Relaxed structures from a DFT study of Cl substituting for Cu at the (211) twin boundary in θ-CuAl2

They can include metastable forms and reference structures, such as a clean host or a free molecule. Learned potentials proposed many of the starting structures, and made any amorphous part.

A slab (96 Al and 48 Cu atoms), relaxed in r2SCAN with the first 24 atoms held:
144
Lattice="6.8402 -4.8015 0 1.689 9.603 0 0 0 39.64" pbc="T T F"
Cu 1.571 2.317 17.955
Cu 2.416 7.118 17.955
Al 5.417 0.649 18.338
Al 6.262 5.45 18.338
Al 0.703 0.057 18.611
Al 1.547 4.858 18.611
Al 2.96 -1.743 18.666
Al 3.805 3.059 18.666
Al 6.166 -2.003 18.966
Al 7.01 2.799 18.966
Cu 3.075 0.682 19.226
Cu 3.92 5.484 19.226
Cu 1.445 2.041 20.403
Cu 2.289 6.843 20.403
Al 4.431 -0.789 20.708
Al 5.276 4.013 20.708
Al 5.963 -3.666 20.989
Al 6.808 1.135 20.989
Al 1.511 -0.405 21.178
Al 2.356 4.396 21.178
Al 3.778 1.839 21.382
Al 4.623 6.64 21.382
Cu 6.763 -1.296 21.505
Cu 7.607 3.505 21.505
Cu 3.728 3.281 5.561
Cu 6.208 -2.005 6.496
Cu 7.163 2.787 6.499
Al 4.015 5.578 6.552
Al 3.404 1.035 6.759
Al 1.716 3.556 6.845
Al 6.221 0.422 7.005
Al 7.095 5.223 6.992
Al 2.615 8.265 7.006
Al 3.902 -1.848 7.237
Cu 0.929 1.21 7.456
Al 5.036 3.149 7.499
Cu 1.744 5.989 7.542
Cu 2.43 -0.288 8.652
Cu 3.232 4.492 8.733
Al 6.243 -2.11 8.953
Al 7.195 2.69 9.058
Al 4.769 0.56 9.284
Al 2.411 2.184 9.327
Al 5.591 5.355 9.264
Al 3.259 6.964 9.386
Al 0.106 0.08 9.641
Al 0.904 4.827 9.67
Cu 3.906 -1.783 9.839
Cu 4.769 3.042 9.944
Cu 5.395 -3.246 11.069
Cu 6.248 1.554 11.104
Al 2.41 -0.266 11.235
Al 3.247 4.56 11.27
Al 0.907 2.405 11.552
Al 1.76 7.21 11.586
Al 5.395 -0.778 11.667
Al 6.247 4.047 11.713
Al 3.894 1.863 12.001
Al 4.746 6.688 11.992
Cu 0.071 0.091 12.212
Cu 0.901 4.872 12.232
Cu 2.4 3.404 13.375
Cu 3.244 8.22 13.383
Al 5.401 -3.17 13.611
Al 6.253 1.634 13.63
Al 3.902 -0.524 13.922
Al 4.74 4.28 13.948
Al 1.561 1.094 14.006
Al 2.418 5.889 14.003
Al 7.736 3.775 14.342
Al 6.892 -1.038 14.352
Cu 3.903 1.946 14.548
Cu 4.75 6.756 14.552
Cu 5.384 0.504 15.749
Cu 6.234 5.311 15.752
Al 2.402 3.465 15.911
Al 3.244 8.274 15.91
Al 6.878 -3.412 16.194
Al 7.723 1.388 16.19
Al 4.513 -1.819 16.409
Al 5.359 2.983 16.407
Al 3.056 0.779 16.673
Al 3.902 5.577 16.671
Cu 6.894 -0.93 16.896
Cu 7.738 3.869 16.896
Cu 5.306 0.255 22.738
Cu 6.15 5.055 22.74
Al 1.436 2.013 22.946
Al 2.282 6.813 22.947
Al 5.289 -2.232 23.383
Al 2.983 -0.618 23.352
Al 6.134 2.569 23.385
Al 3.824 4.187 23.353
Al 7.615 -0.127 23.692
Al 8.46 4.671 23.687
Cu 3.784 1.712 23.921
Cu 4.629 6.511 23.924
Cu 2.275 3.174 25.081
Cu 3.118 7.973 25.079
Al 5.278 0.17 25.291
Al 6.123 4.973 25.296
Al 6.773 -2.477 25.61
Al 7.623 2.318 25.618
Al 2.275 0.708 25.723
Al 3.126 5.508 25.739
Al 3.782 -1.956 26.031
Al 4.628 2.848 26.032
Cu 7.621 -0.157 26.247
Cu 8.465 4.652 26.235
Cu 5.28 -3.494 27.427
Cu 6.119 1.31 27.417
Al 2.292 3.13 27.645
Al 3.113 7.92 27.637
Al 3.779 0.454 27.922
Al 6.113 -1.164 28.041
Al 6.957 3.641 28.029
Al 4.615 5.266 27.972
Al 0.78 0.986 28.372
Al 1.629 5.778 28.372
Cu 3.777 -2.014 28.574
Cu 4.632 2.81 28.583
Cu 2.271 -0.538 29.747
Cu 3.141 4.272 29.817
Al 5.289 -3.531 30
Al 6.124 1.287 29.971
Al 3.089 1.762 30.229
Al 0.759 3.413 30.213
Al 1.598 8.214 30.206
Al 3.946 6.606 30.34
Al 4.629 -0.888 30.673
Al 5.452 3.939 30.789
Cu 0.775 0.945 30.95
Cu 1.589 5.752 30.912
Cu 6.157 -2.397 32.233
Cu 6.896 2.439 32.151
Al 2.385 -0.396 32.351
Al 3.38 4.612 32.433
Al 4.569 1.578 32.472
Al 7.615 4.729 32.516
Al 6.894 -0.035 32.587
Al 5.399 6.512 32.624
Al 1.872 2.402 32.664
Al 2.469 7.145 32.806
Cu 4.621 -0.792 33.157
